Relaxed crystal structures

HfO2 (Fm-3m), relaxed in r2SCAN0:
{"group": "Fm-3m", "cell": {"a": 5.038}, "sites": [["Hf", "4a", 0, 0, 0], ["O", "8c", 0.25, 0.25, 0.25]]}

Hf7RuO16 (Fm-3m), relaxed in r2SCAN0:
{"group": "Fm-3m", "cell": {"a": 10.014}, "sites": [["Hf", "4a", 0, 0, 0], ["Hf", "24d", 0, 0.25, 0.25], ["Ru", "4b", 0.5, 0.5, 0.5], ["O", "32f", 0.1258, 0.1258, 0.1258], ["O", "32f", 0.3778, 0.3778, 0.3778]]}

Hf7RuO16 (R-3m), relaxed in r2SCAN0:
{"group": "R-3m", "cell": {"a": 7.012, "c": 17.926}, "sites": [["Ru", "3a", 0, 0, 0], ["Hf", "3b", 0, 0, 0.5], ["Hf", "9e", 0.5, 0, 0], ["Hf", "9d", 0.5, 0, 0.5], ["O", "6c", 0, 0, 0.1368], ["O", "6c", 0, 0, 0.3674], ["O", "18h", 0.843, 0.157, 0.0436], ["O", "18h", 0.8377, 0.1623, 0.5455]]}

ScHf7O16 (Fm-3m), relaxed in r2SCAN0:
{"group": "Fm-3m", "cell": {"a": 10.079}, "sites": [["Sc", "4a", 0, 0, 0], ["Hf", "4b", 0.5, 0.5, 0.5], ["Hf", "24d", 0, 0.25, 0.25], ["O", "32f", 0.127, 0.127, 0.127], ["O", "32f", 0.3759, 0.3759, 0.3759]]}

Hf7VO16 (Fm-3m), relaxed in r2SCAN:
{"group": "Fm-3m", "cell": {"a": 10.046}, "sites": [["Hf", "4a", 0, 0, 0], ["Hf", "24d", 0, 0.25, 0.25], ["V", "4b", 0.5, 0.5, 0.5], ["O", "32f", 0.1257, 0.1257, 0.1257], ["O", "32f", 0.378, 0.378, 0.378]]}

Hf7TiO16 (Fm-3m), relaxed in r2SCAN0:
{"group": "Fm-3m", "cell": {"a": 10.011}, "sites": [["Hf", "4a", 0, 0, 0], ["Hf", "24d", 0, 0.25, 0.25], ["Ti", "4b", 0.5, 0.5, 0.5], ["O", "32f", 0.1256, 0.1256, 0.1256], ["O", "32f", 0.3777, 0.3777, 0.3777]]}

Hf7WO16 (Fm-3m), relaxed in r2SCAN0:
{"group": "Fm-3m", "cell": {"a": 10.045}, "sites": [["Hf", "4a", 0, 0, 0], ["Hf", "24d", 0, 0.25, 0.25], ["W", "4b", 0.5, 0.5, 0.5], ["O", "32f", 0.1254, 0.1254, 0.1254], ["O", "32f", 0.3765, 0.3765, 0.3765]]}

YHf7O16 (Fm-3m), relaxed in r2SCAN0:
{"group": "Fm-3m", "cell": {"a": 10.153}, "sites": [["Y", "4a", 0, 0, 0], ["Hf", "4b", 0.5, 0.5, 0.5], ["Hf", "24d", 0, 0.25, 0.25], ["O", "32f", 0.1306, 0.1306, 0.1306], ["O", "32f", 0.3768, 0.3768, 0.3768]]}

Hf7MoO16 (Fm-3m), relaxed in r2SCAN0:
{"group": "Fm-3m", "cell": {"a": 10.041}, "sites": [["Hf", "4a", 0, 0, 0], ["Hf", "24d", 0, 0.25, 0.25], ["Mo", "4b", 0.5, 0.5, 0.5], ["O", "32f", 0.1254, 0.1254, 0.1254], ["O", "32f", 0.3766, 0.3766, 0.3766]]}

Hf7ZrO16 (Fm-3m), relaxed in r2SCAN0:
{"group": "Fm-3m", "cell": {"a": 10.081}, "sites": [["Hf", "4a", 0, 0, 0], ["Hf", "24d", 0, 0.25, 0.25], ["Zr", "4b", 0.5, 0.5, 0.5], ["O", "32f", 0.1249, 0.1249, 0.1249], ["O", "32f", 0.3746, 0.3746, 0.3746]]}

Hf7TiO16 (F-43m), no spin, relaxed in r2SCAN0:
{"group": "F-43m", "cell": {"a": 10.095}, "sites": [["Ti", "4a", 0, 0, 0], ["Hf", "4b", 0.5, 0.5, 0.5], ["Hf", "24g", -0.0023, 0.25, 0.25], ["O", "16e", 0.1066, 0.1066, 0.1066], ["O", "16e", 0.8563, 0.8563, 0.8563], ["O", "16e", 0.6131, 0.6131, 0.6131], ["O", "16e", 0.3576, 0.3576, 0.3576]]}

HfO2 (P-43m), no spin, relaxed in r2SCAN0:
{"group": "P-43m", "cell": {"a": 5.061}, "sites": [["Hf", "1a", 0, 0, 0], ["Hf", "3c", 0, 0.5, 0.5], ["O", "4e", 0.2298, 0.2298, 0.2298], ["O", "4e", 0.7236, 0.7236, 0.7236]]}
